Relaxed structures: CuAu(101) on HfO2(001) (baddeleyite structure)

The metal film is strained to fit the substrate, and the learned potential PET-MAD placed it. DFT then relaxed the substrate's upper half and the film's two nearest planes, with the rest of the film rigid.

The strained film alone (16 Au and 16 Cu atoms), relaxed in r2SCAN+rVV10:
32
Lattice="0 5.1839 0 -10.1846 0 0 0 0 29.5755" pbc="T T F"
Au -7.281 1.238 17.323
Au -4.738 2.546 17.342
Au -2.207 3.84 17.315
Au -9.849 5.144 17.311
Cu -2.267 1.274 17.429
Cu -9.945 2.585 17.429
Cu -7.401 3.856 17.403
Cu -4.854 5.167 17.411
Cu -8.361 0.117 19.514
Cu -5.811 1.397 19.521
Cu -3.249 2.741 19.532
Cu -0.71 4.01 19.512
Au -3.297 0.144 19.558
Au -0.733 1.41 19.579
Au -8.371 2.703 19.564
Au -5.828 3.988 19.567
Au -6.877 0.381 21.74
Cu -1.785 0.381 21.74
Cu -9.424 1.677 21.74
Au -4.331 1.677 21.74
Cu -6.877 2.973 21.74
Au -1.785 2.973 21.74
Au -9.424 4.269 21.74
Cu -4.331 4.269 21.74
Cu -5.333 0.615 23.956
Au -0.241 0.615 23.956
Au -7.879 1.911 23.956
Cu -2.787 1.911 23.956
Au -5.333 3.207 23.956
Cu -0.241 3.207 23.956
Cu -7.879 4.503 23.956
Au -2.787 4.503 23.956

The substrate's slab alone (16 Hf and 32 O atoms), relaxed in r2SCAN+rVV10:
48
Lattice="0 5.1839 0 -10.1846 0 0 0 0 29.5755" pbc="T T F"
O -8.697 1.514 5.5
O -3.605 1.514 5.5
O -6.39 4.166 5.854
O -1.298 4.166 5.854
Hf -9.917 0.239 6.414
Hf -4.824 0.239 6.414
Hf -7.562 2.763 6.657
Hf -2.47 2.763 6.657
O -6.056 1.546 7.155
O -0.964 1.546 7.155
O -9.146 3.871 7.583
O -4.054 3.871 7.583
O -8.776 1.202 8.057
O -3.684 1.202 8.057
O -6.828 3.508 8.587
O -1.736 3.508 8.587
Hf -5.155 2.372 8.974
Hf -0.063 2.372 8.974
Hf -8.012 4.947 9.362
Hf -2.92 4.947 9.362
O -6.357 0.927 9.732
O -1.264 0.927 9.732
O -9.597 3.844 10.377
O -4.505 3.844 10.377
O -9.129 1.32 10.68
O -4.036 1.32 10.68
O -7.24 4.243 11.218
O -2.148 4.243 11.218
Hf -5.603 0.235 11.625
Hf -0.511 0.235 11.625
Hf -8.45 2.82 12.008
Hf -3.358 2.82 12.008
O -6.787 1.668 12.402
O -1.695 1.668 12.402
O -9.918 3.987 12.916
O -4.825 3.987 12.916
O -9.562 1.32 13.426
O -4.47 1.32 13.426
O -7.542 3.656 13.817
O -2.449 3.656 13.817
Hf -6.05 2.424 14.332
Hf -0.957 2.424 14.332
Hf -8.781 4.953 14.572
Hf -3.688 4.953 14.572
O -7.223 1.029 15.141
O -2.131 1.029 15.141
O -10.003 3.678 15.48
O -4.911 3.678 15.48

The strained film alone (16 Au and 16 Cu atoms), relaxed in r2SCAN+rVV10:
32
Lattice="0 5.1839 0 -10.1846 0 0 0 0 29.5755" pbc="T T F"
Au -0.642 0.786 17.544
Au -8.28 2.082 17.544
Au -5.734 3.378 17.544
Au -3.188 4.674 17.544
Cu -5.844 0.814 17.611
Cu -3.298 2.11 17.611
Cu -0.752 3.406 17.611
Cu -8.39 4.702 17.611
Cu -9.351 0.979 19.735
Cu -6.805 2.275 19.735
Cu -4.259 3.571 19.735
Cu -1.713 4.867 19.735
Au -4.285 0.971 19.767
Au -1.739 2.267 19.767
Au -9.377 3.563 19.767
Au -6.831 4.859 19.767
Au -7.889 1.254 21.944
Cu -2.796 1.254 21.944
Au -5.343 2.55 21.944
Cu -0.25 2.55 21.944
Cu -7.889 3.846 21.944
Au -2.796 3.846 21.944
Cu -5.343 5.142 21.944
Au -0.25 5.142 21.944
Cu -8.89 0.191 24.16
Au -3.798 0.191 24.16
Cu -6.344 1.487 24.16
Au -1.252 1.487 24.16
Au -8.89 2.783 24.16
Cu -3.798 2.783 24.16
Au -6.344 4.079 24.16
Cu -1.252 4.079 24.16
